Relaxed structures: Pnma ZrPtGe(101) on P63/mmc Hf(10-10)

2 cells of ZrPtGe(101) on 5 of Hf(10-10), with [010] along [2-423]; the film is strained by +2.4% and −3.6% in the plane and +0.8% along its normal. The learned potential PET-MAD placed the film on the substrate, for up to three pairs of terminations. DFT then relaxed up to 6 Å on each side of the interface, with the rest of the substrate held and the rest of the film rigid, and the same atoms of each slab alone.

The interface (24 Ge, 50 Hf, 24 Pt and 24 Zr atoms), relaxed in r2SCAN+rVV10:
122
Lattice="-6.3655 5.022 0 -3.1827 -10.0441 0 0 0 40.96" pbc="T T F"
Hf -6.383 -6.273 6.746
Hf -3.2 -6.273 6.746
Hf -6.383 -1.251 6.746
Hf -3.2 -1.251 6.746
Hf -6.383 3.771 6.746
Hf -7.972 -3.765 7.636
Hf -4.789 -3.765 7.636
Hf -1.606 -3.765 7.636
Hf -4.789 1.257 7.636
Hf -1.606 1.257 7.636
Hf -4.784 -6.273 9.415
Hf -7.966 -1.251 9.415
Hf -4.784 -1.251 9.415
Hf -1.601 -1.251 9.415
Hf -4.784 3.771 9.415
Hf -3.191 -8.787 10.36
Hf -6.374 -3.765 10.36
Hf -3.191 -3.765 10.36
Hf -6.374 1.257 10.36
Hf -3.191 1.257 10.36
Hf -6.365 -6.278 12.187
Hf -3.183 -6.278 12.187
Hf -6.365 -1.256 12.187
Hf -3.183 -1.256 12.187
Hf -6.365 3.767 12.187
Hf -7.957 -3.767 13.106
Hf -4.774 -3.767 13.106
Hf -1.591 -3.767 13.106
Hf -4.774 1.255 13.106
Hf -1.591 1.255 13.106
Hf -7.942 -1.282 14.909
Hf -1.584 -1.256 14.891
Hf -4.773 -6.278 14.974
Hf -4.809 -1.257 14.983
Hf -4.801 3.789 14.982
Hf -3.196 -8.751 15.839
Hf -6.309 -3.828 15.837
Hf -3.112 -3.831 15.847
Hf -3.186 1.302 15.819
Hf -6.364 1.268 15.881
Hf -3.123 -1.307 17.453
Hf -6.761 -1.156 17.713
Hf -6.353 3.725 17.806
Hf -3.427 -6.198 17.894
Hf -6.554 -6.454 18.031
Hf -7.988 -3.806 18.365
Hf -4.909 -3.509 18.424
Hf -4.661 -8.785 18.487
Hf -4.62 0.789 18.54
Hf -1.774 -3.531 18.829
Pt -2.529 -0.601 19.984
Ge -6.681 -2.302 20.238
Pt -5.651 2.299 20.253
Ge -3.616 -4.972 20.375
Pt -2.899 -7.369 20.496
Pt -6.154 -4.782 20.589
Zr -9.106 -5.158 20.935
Zr -5.828 -7.545 20.992
Zr -4.167 -2.489 21.412
Zr -7.34 0.014 21.4
Ge -1.379 -2.244 21.506
Ge -4.427 0.341 21.455
Ge -3.747 -8.294 22.772
Ge -6.962 -5.787 22.796
Zr -7.255 -2.999 22.908
Zr -4.066 -5.51 23.006
Zr -2.342 -0.271 23.217
Zr -5.525 2.216 23.256
Pt -2.144 -3.199 23.694
Pt -5.317 -0.664 23.654
Ge -4.672 -3.051 24.067
Ge -7.828 -0.559 24.064
Pt -8.927 -5.016 24.246
Pt -5.751 -7.527 24.268
Pt -2.94 -7.291 25.12
Pt -6.129 -4.768 25.12
Ge -0.865 -1.686 25.329
Ge -4.045 0.814 25.333
Pt -3.381 -1.558 25.769
Pt -6.564 0.953 25.769
Zr -3.145 -4.444 26.162
Zr -6.328 -1.933 26.162
Zr -1.461 0.737 26.421
Zr -4.644 3.248 26.421
Ge -4.92 -6.486 26.536
Ge -8.103 -3.975 26.536
Ge -4.235 -2.571 27.911
Ge -7.417 -0.06 27.911
Zr -1.325 -2.258 28.024
Zr -4.508 0.253 28.024
Zr -2.826 -7.123 28.286
Zr -6.009 -4.612 28.286
Pt -5.776 -7.496 28.677
Pt -8.959 -4.985 28.677
Ge -1.905 0.18 29.129
Ge -5.088 2.691 29.129
Pt -3.067 -4.323 29.314
Pt -6.25 -1.812 29.314
Pt -3.358 -1.516 30.167
Pt -6.541 0.995 30.167
Ge -4.546 -6.082 30.41
Ge -7.729 -3.571 30.41
Pt -3.872 -8.461 30.962
Pt -7.054 -5.95 30.962
Zr -3.545 1.327 31.259
Zr -6.728 3.838 31.259
Zr -5.11 -3.61 31.404
Zr -8.293 -1.099 31.404
Ge -2.181 -3.281 31.468
Ge -5.363 -0.77 31.468
Zr -4.878 -6.482 33.203
Zr -8.061 -3.971 33.203
Zr -3.359 -1.552 33.352
Ge -1.371 0.825 33.366
Zr -6.542 0.959 33.352
Ge -4.554 3.336 33.366
Pt -2.996 -4.253 33.592
Pt -6.178 -1.742 33.592
Pt -0.593 -1.417 33.889
Pt -3.776 1.094 33.889
Ge -2.204 -6.486 34.227
Ge -5.386 -3.975 34.227

The strained slab of Pnma ZrPtGe(101) alone (24 Ge, 24 Pt and 24 Zr atoms), relaxed in r2SCAN+rVV10:
72
Lattice="-6.3655 5.022 0 -3.1827 -10.0441 0 0 0 28" pbc="T T F"
Ge -3.759 -5.096 6.863
Ge -6.963 -2.535 6.917
Pt -5.453 2.257 7.335
Pt -3.015 -7.341 7.6
Pt -1.917 0.174 7.628
Zr -5.929 -7.312 7.723
Zr -8.741 -5.078 7.714
Pt -6.031 -4.616 7.804
Ge -4.506 0.092 7.803
Ge -1.417 -2.276 7.854
Zr -4.118 -2.585 8.015
Zr -7.548 -0.071 7.99
Ge -3.808 -8.354 9.638
Ge -6.974 -5.812 9.795
Zr -4.041 -5.494 9.75
Zr -7.27 -2.935 9.764
Zr -5.604 2.157 9.942
Zr -2.465 -0.384 10.089
Pt -5.306 -0.621 10.222
Pt -2.078 -3.14 10.276
Ge -4.609 -2.992 10.796
Ge -7.8 -0.482 10.806
Pt -5.737 -7.592 11.011
Pt -9.001 -5.015 11.014
Pt -2.905 -7.245 11.909
Pt -6.078 -4.727 11.916
Ge -0.873 -1.711 12.107
Ge -4.085 0.808 12.105
Pt -3.378 -1.552 12.546
Pt -6.56 0.959 12.546
Zr -3.141 -4.439 12.939
Zr -6.324 -1.928 12.939
Zr -1.457 0.742 13.198
Zr -4.64 3.253 13.198
Ge -4.916 -6.481 13.313
Ge -8.099 -3.97 13.313
Ge -4.231 -2.566 14.688
Ge -7.414 -0.055 14.688
Zr -1.322 -2.253 14.801
Zr -4.504 0.258 14.801
Zr -2.823 -7.117 15.064
Zr -6.005 -4.606 15.064
Pt -5.772 -7.491 15.454
Pt -8.955 -4.98 15.454
Ge -1.901 0.185 15.906
Ge -5.084 2.696 15.906
Pt -3.064 -4.317 16.091
Pt -6.246 -1.806 16.091
Pt -3.355 -1.511 16.944
Pt -6.537 1 16.944
Ge -4.542 -6.076 17.187
Ge -7.725 -3.565 17.187
Pt -3.868 -8.456 17.739
Pt -7.051 -5.945 17.739
Zr -3.541 1.332 18.036
Zr -6.724 3.843 18.036
Zr -5.106 -3.605 18.181
Ge -2.177 -3.276 18.245
Zr -8.289 -1.094 18.181
Ge -5.36 -0.765 18.245
Zr -4.874 -6.477 19.98
Zr -8.057 -3.966 19.98
Zr -3.355 -1.546 20.129
Ge -1.367 0.83 20.143
Zr -6.538 0.965 20.129
Ge -4.55 3.341 20.143
Pt -2.992 -4.248 20.369
Pt -6.175 -1.737 20.369
Pt -0.59 -1.412 20.666
Pt -3.772 1.099 20.666
Ge -2.2 -6.48 21.005
Ge -5.383 -3.969 21.005

The interface (24 Ge, 50 Hf, 24 Pt and 24 Zr atoms), relaxed in r2SCAN+rVV10:
122
Lattice="-6.3655 5.022 0 -3.1827 -10.0441 0 0 0 40.96" pbc="T T F"
Hf -6.383 -6.273 6.702
Hf -3.2 -6.273 6.702
Hf -6.383 -1.251 6.702
Hf -3.2 -1.251 6.702
Hf -6.383 3.771 6.702
Hf -7.972 -3.765 7.592
Hf -4.789 -3.765 7.592
Hf -1.606 -3.765 7.592
Hf -4.789 1.257 7.592
Hf -1.606 1.257 7.592
Hf -4.784 -6.273 9.371
Hf -7.966 -1.251 9.371
Hf -4.784 -1.251 9.371
Hf -1.601 -1.251 9.371
Hf -4.784 3.771 9.371
Hf -3.191 -8.787 10.316
Hf -6.374 -3.765 10.316
Hf -3.191 -3.765 10.316
Hf -6.374 1.257 10.316
Hf -3.191 1.257 10.316
Hf -6.365 -6.278 12.143
Hf -3.183 -6.278 12.143
Hf -6.365 -1.256 12.143
Hf -3.183 -1.256 12.143
Hf -6.365 3.767 12.143
Hf -7.957 -3.767 13.062
Hf -4.774 -3.767 13.062
Hf -1.591 -3.767 13.062
Hf -4.774 1.255 13.062
Hf -1.591 1.255 13.062
Hf -4.681 -6.274 14.845
Hf -1.663 -1.228 14.895
Hf -4.936 3.67 14.86
Hf -7.925 -1.321 15.069
Hf -4.791 -1.267 15.148
Hf -6.442 -4.094 15.498
Hf -3.247 -8.804 15.723
Hf -3.068 -3.728 15.724
Hf -3.166 1.405 15.832
Hf -6.417 1.158 15.951
Hf -6.432 3.814 17.542
Hf -3.422 -6.133 17.608
Hf -4.856 -3.417 17.777
Hf -3.171 -0.85 17.831
Hf -6.5 -6.067 17.882
Hf -7.79 -3.224 17.914
Hf -4.489 -8.789 18.633
Hf -1.823 -3.751 18.59
Hf -5.119 1.669 18.579
Hf -6.111 -0.983 18.745
Ge -8.576 -4.837 19.914
Pt -3.836 -2.279 20.091
Ge -5.347 -6.952 20.282
Zr -2.377 -6.909 20.541
Zr -5.855 -4.167 20.473
Zr -1.03 -1.546 20.582
Zr -3.743 0.582 20.758
Pt -6.79 0.648 20.912
Ge -2.956 -4.204 21.443
Ge -6.031 -1.706 21.544
Pt -7.403 -6.285 21.623
Pt -4.136 -8.846 21.701
Pt -4.451 -5.997 22.495
Pt -7.674 -3.531 22.589
Ge -5.571 2.012 22.698
Ge -2.435 -0.595 22.792
Pt -1.648 -2.876 23.25
Pt -4.872 -0.301 23.305
Zr -4.66 -3.205 23.556
Zr -7.85 -0.69 23.582
Zr -6.175 4.462 23.849
Zr -2.999 1.96 23.852
Ge -3.299 -7.759 23.957
Ge -6.44 -5.27 23.951
Ge -2.59 -3.87 25.348
Ge -5.773 -1.359 25.348
Zr -2.863 -1.046 25.461
Zr -6.046 1.465 25.461
Zr -4.364 -5.91 25.724
Zr -7.547 -3.399 25.724
Pt -4.131 -8.795 26.114
Pt -7.314 -6.284 26.114
Ge -3.443 1.392 26.566
Ge -6.625 3.903 26.566
Pt -4.562 -3.073 26.783
Pt -7.745 -0.562 26.783
Pt -1.749 -2.828 27.616
Pt -4.931 -0.317 27.616
Ge -2.868 -7.292 27.834
Ge -6.05 -4.781 27.834
Pt -5.364 -7.149 28.284
Pt -8.547 -4.638 28.284
Zr -1.945 0.008 28.677
Zr -5.128 2.519 28.677
Zr -3.444 -4.855 28.936
Zr -6.626 -2.344 28.936
Ge -3.72 -2.034 29.051
Ge -6.902 0.477 29.051
Ge -3.068 1.855 30.431
Ge -6.25 4.366 30.431
Zr -3.345 -7.887 30.543
Zr -6.528 -5.376 30.543
Zr -1.655 -2.701 30.847
Zr -4.837 -0.19 30.847
Pt -4.564 -3.05 31.155
Pt -7.747 -0.539 31.155
Ge -3.92 -5.464 31.583
Ge -7.103 -2.953 31.583
Pt -1.886 0.128 31.869
Pt -5.068 2.639 31.869
Pt -5.436 -7.131 32.676
Pt -8.619 -4.62 32.676
Pt -2.719 -4.035 33.235
Ge -3.406 -1.668 33.216
Pt -5.902 -1.524 33.235
Ge -6.589 0.843 33.216
Zr -2.324 -6.763 33.607
Zr -5.506 -4.252 33.607
Zr -0.685 -1.562 33.833
Zr -3.868 0.949 33.833
Ge -4.18 -8.79 34.195
Ge -7.362 -6.279 34.195

The strained slab of Pnma ZrPtGe(101) alone (24 Ge, 24 Pt and 24 Zr atoms), relaxed in r2SCAN+rVV10:
72
Lattice="-6.3655 5.022 0 -3.1827 -10.0441 0 0 0 28" pbc="T T F"
Ge -5.472 -7.242 6.989
Ge -8.655 -4.731 6.989
Zr -2.599 -6.946 7.354
Zr -5.782 -4.435 7.354
Zr -0.95 -1.768 7.609
Zr -4.133 0.743 7.609
Ge -3.07 -4.342 7.991
Pt -3.767 -1.991 7.976
Ge -6.252 -1.83 7.991
Pt -6.95 0.521 7.976
Pt -4.242 -8.927 8.495
Pt -7.425 -6.416 8.495
Pt -4.603 -6.135 9.339
Pt -7.785 -3.624 9.339
Ge -2.553 -0.553 9.594
Ge -5.736 1.958 9.594
Pt -1.894 -2.94 10.065
Pt -5.077 -0.429 10.065
Zr -4.849 -3.319 10.36
Zr -8.031 -0.808 10.36
Zr -3.135 1.867 10.666
Zr -6.317 4.378 10.666
Ge -3.429 -7.876 10.769
Ge -6.611 -5.364 10.769
Ge -2.763 -3.978 12.151
Ge -5.946 -1.467 12.151
Zr -3.037 -1.155 12.264
Zr -6.22 1.356 12.264
Zr -4.538 -6.019 12.527
Zr -7.72 -3.508 12.527
Pt -4.305 -8.904 12.917
Pt -7.487 -6.393 12.917
Ge -0.433 -1.227 13.369
Ge -3.616 1.284 13.369
Pt -4.736 -3.182 13.586
Pt -7.919 -0.671 13.586
Pt -1.922 -2.937 14.419
Pt -5.105 -0.426 14.419
Ge -3.041 -7.401 14.637
Ge -6.224 -4.89 14.637
Pt -5.538 -7.258 15.087
Pt -8.72 -4.747 15.087
Zr -2.119 -0.1 15.48
Zr -5.301 2.411 15.48
Zr -3.617 -4.964 15.739
Zr -6.8 -2.453 15.739
Ge -3.893 -2.142 15.854
Ge -7.076 0.369 15.854
Ge -3.241 1.746 17.234
Ge -6.424 4.258 17.234
Zr -3.519 -7.996 17.346
Zr -6.702 -5.485 17.346
Zr -1.828 -2.81 17.65
Zr -5.011 -0.298 17.65
Pt -4.738 -3.159 17.958
Pt -7.921 -0.648 17.958
Ge -4.094 -5.572 18.386
Ge -7.277 -3.061 18.386
Pt -2.059 0.019 18.672
Pt -5.242 2.53 18.672
Pt -5.61 -7.24 19.479
Pt -8.793 -4.729 19.479
Pt -2.893 -4.143 20.038
Ge -3.58 -1.777 20.019
Pt -6.076 -1.632 20.038
Ge -6.763 0.734 20.019
Zr -2.497 -6.872 20.41
Zr -5.68 -4.361 20.41
Zr -0.859 -1.671 20.636
Zr -4.042 0.84 20.636
Ge -4.353 -8.899 20.998
Ge -7.536 -6.388 20.998

The interface (24 Ge, 50 Hf, 24 Pt and 24 Zr atoms), relaxed in r2SCAN+rVV10:
122
Lattice="-6.3655 5.022 0 -3.1827 -10.0441 0 0 0 40.96" pbc="T T F"
Hf -6.383 -6.273 6.585
Hf -3.2 -6.273 6.585
Hf -6.383 -1.251 6.585
Hf -3.2 -1.251 6.585
Hf -6.383 3.771 6.585
Hf -7.972 -3.765 7.475
Hf -4.789 -3.765 7.475
Hf -1.606 -3.765 7.475
Hf -4.789 1.257 7.475
Hf -1.606 1.257 7.475
Hf -4.784 -6.273 9.254
Hf -7.966 -1.251 9.254
Hf -4.784 -1.251 9.254
Hf -1.601 -1.251 9.254
Hf -4.784 3.771 9.254
Hf -3.191 -8.787 10.199
Hf -6.374 -3.765 10.199
Hf -3.191 -3.765 10.199
Hf -6.374 1.257 10.199
Hf -3.191 1.257 10.199
Hf -6.365 -6.278 12.026
Hf -3.183 -6.278 12.026
Hf -6.365 -1.256 12.026
Hf -3.183 -1.256 12.026
Hf -6.365 3.767 12.026
Hf -7.957 -3.767 12.945
Hf -4.774 -3.767 12.945
Hf -1.591 -3.767 12.945
Hf -4.774 1.255 12.945
Hf -1.591 1.255 12.945
Hf -4.815 -6.302 14.812
Hf -4.791 -1.263 14.752
Hf -8.007 -1.245 14.848
Hf -1.601 -1.243 14.791
Hf -4.797 3.753 14.781
Hf -3.057 -8.788 15.649
Hf -3.214 1.2 15.618
Hf -6.439 1.264 15.633
Hf -3.226 -3.787 15.737
Hf -6.318 -3.748 15.696
Hf -6.277 -1.229 17.388
Hf -6.744 -6.037 17.597
Hf -6.603 3.582 17.577
Hf -3.721 -6.11 17.747
Hf -3.191 -1.439 17.733
Hf -1.556 1.222 18.016
Hf -4.704 1.224 18.16
Hf -8.109 -3.294 18.366
Hf -1.484 -4.144 18.454
Hf -5.096 -3.499 18.914
Ge -6.082 -7.37 19.844
Ge -6.316 4.975 19.941
Pt -5.545 2.651 20.192
Pt -2.494 0.184 20.278
Zr -5.237 -0.402 20.529
Zr -2.116 -2.467 20.679
Ge -3.727 -4.826 20.818
Ge -7.1 -2.328 20.786
Zr -3.529 -7.615 20.969
Zr -6.845 -5.094 20.984
Ge -6.386 1.573 22.292
Ge -3.269 -0.886 22.494
Zr -3.521 1.929 22.475
Zr -0.347 -0.591 22.609
Zr -1.788 -5.474 22.704
Zr -5.021 -2.996 22.659
Pt -4.763 -5.794 23.139
Pt -7.926 -3.309 23.175
Ge -4.104 -8.173 23.625
Ge -7.271 -5.69 23.648
Pt -2.006 -2.66 23.81
Pt -5.237 -0.114 23.802
Pt -2.389 0.14 24.691
Pt -5.579 2.621 24.655
Ge -3.502 -4.349 24.844
Ge -6.675 -1.834 24.852
Pt -2.807 -6.704 25.304
Pt -5.993 -4.189 25.316
Zr -5.779 -7.085 25.702
Zr -8.961 -4.574 25.702
Zr -4.095 -1.904 25.961
Zr -7.277 0.607 25.961
Ge -1.188 -1.594 26.076
Ge -4.371 0.917 26.076
Ge -3.686 -7.723 27.451
Ge -6.868 -5.212 27.451
Zr -3.959 -4.899 27.564
Zr -7.142 -2.388 27.564
Zr -2.277 0.281 27.826
Zr -5.46 2.792 27.826
Pt -2.044 -2.604 28.217
Pt -5.227 -0.093 28.217
Ge -4.538 -2.461 28.669
Ge -7.721 0.05 28.669
Pt -5.658 -6.926 28.886
Pt -8.841 -4.415 28.886
Pt -2.84 -6.681 29.687
Pt -6.023 -4.17 29.687
Ge -0.791 -1.157 29.942
Ge -3.974 1.354 29.942
Pt -3.262 -0.991 30.486
Pt -6.444 1.521 30.486
Zr -3.039 -3.869 30.741
Zr -6.222 -1.358 30.741
Zr -4.535 -8.722 30.968
Zr -7.718 -6.211 30.968
Ge -4.821 -5.88 31.093
Ge -8.003 -3.369 31.093
Ge -4.189 -2.09 32.517
Ge -7.372 0.421 32.517
Zr -1.13 -1.615 32.772
Zr -4.313 0.896 32.772
Zr -2.852 -6.626 32.919
Zr -6.035 -4.115 32.919
Pt -5.691 -6.923 33.14
Pt -8.874 -4.412 33.14
Pt -2.966 -3.81 33.689
Pt -6.149 -1.299 33.689
Ge -1.615 0.991 33.955
Ge -4.798 3.502 33.955
Pt -3.151 -0.902 34.404
Pt -6.334 1.609 34.404

The strained slab of Pnma ZrPtGe(101) alone (24 Ge, 24 Pt and 24 Zr atoms), relaxed in r2SCAN+rVV10:
72
Lattice="-6.3655 5.022 0 -3.1827 -10.0441 0 0 0 28" pbc="T T F"
Ge -3.202 2.328 6.64
Ge -6.385 4.839 6.64
Pt -2.402 0.101 7.361
Pt -5.585 2.612 7.361
Zr -2.074 -2.684 7.556
Zr -5.256 -0.172 7.556
Zr -3.71 -7.674 7.716
Zr -6.893 -5.163 7.716
Ge -3.951 -4.839 7.778
Ge -7.134 -2.328 7.778
Ge -3.314 -1.02 9.327
Ge -6.497 1.491 9.327
Zr -0.376 -0.634 9.416
Zr -3.559 1.877 9.416
Zr -1.918 -5.538 9.605
Zr -5.101 -3.027 9.605
Pt -4.833 -5.852 9.991
Pt -8.015 -3.341 9.991
Ge -4.128 -8.199 10.459
Ge -7.311 -5.688 10.459
Pt -2.049 -2.672 10.721
Pt -5.231 -0.161 10.721
Pt -2.411 0.109 11.529
Pt -5.594 2.62 11.529
Ge -3.556 -4.381 11.726
Ge -6.738 -1.87 11.726
Pt -2.86 -6.732 12.185
Pt -6.043 -4.221 12.185
Zr -5.82 -7.117 12.585
Zr -9.003 -4.606 12.585
Zr -4.136 -1.936 12.844
Zr -7.319 0.575 12.844
Ge -1.229 -1.626 12.959
Ge -4.412 0.885 12.959
Ge -3.727 -7.754 14.334
Ge -6.91 -5.243 14.334
Zr -4 -4.931 14.447
Zr -7.183 -2.42 14.447
Zr -2.319 0.249 14.709
Zr -5.501 2.76 14.709
Pt -2.086 -2.636 15.1
Pt -5.268 -0.125 15.1
Ge -4.58 -2.492 15.552
Ge -7.762 0.019 15.552
Pt -5.699 -6.958 15.769
Pt -8.882 -4.447 15.769
Pt -2.882 -6.712 16.57
Pt -6.064 -4.201 16.57
Ge -0.833 -1.189 16.825
Ge -4.016 1.322 16.825
Pt -3.303 -1.022 17.368
Pt -6.486 1.489 17.368
Zr -3.081 -3.901 17.623
Zr -6.263 -1.39 17.623
Zr -4.576 -8.753 17.851
Zr -7.759 -6.242 17.851
Ge -4.862 -5.911 17.976
Ge -8.045 -3.4 17.976
Ge -4.231 -2.121 19.4
Ge -7.413 0.39 19.4
Zr -1.172 -1.646 19.654
Zr -4.355 0.865 19.654
Zr -2.894 -6.657 19.801
Zr -6.076 -4.146 19.801
Pt -5.732 -6.955 20.022
Pt -8.915 -4.444 20.022
Pt -3.007 -3.841 20.572
Pt -6.19 -1.33 20.572
Ge -1.656 0.96 20.838
Ge -4.839 3.47 20.838
Pt -3.193 -0.933 21.287
Pt -6.375 1.578 21.287
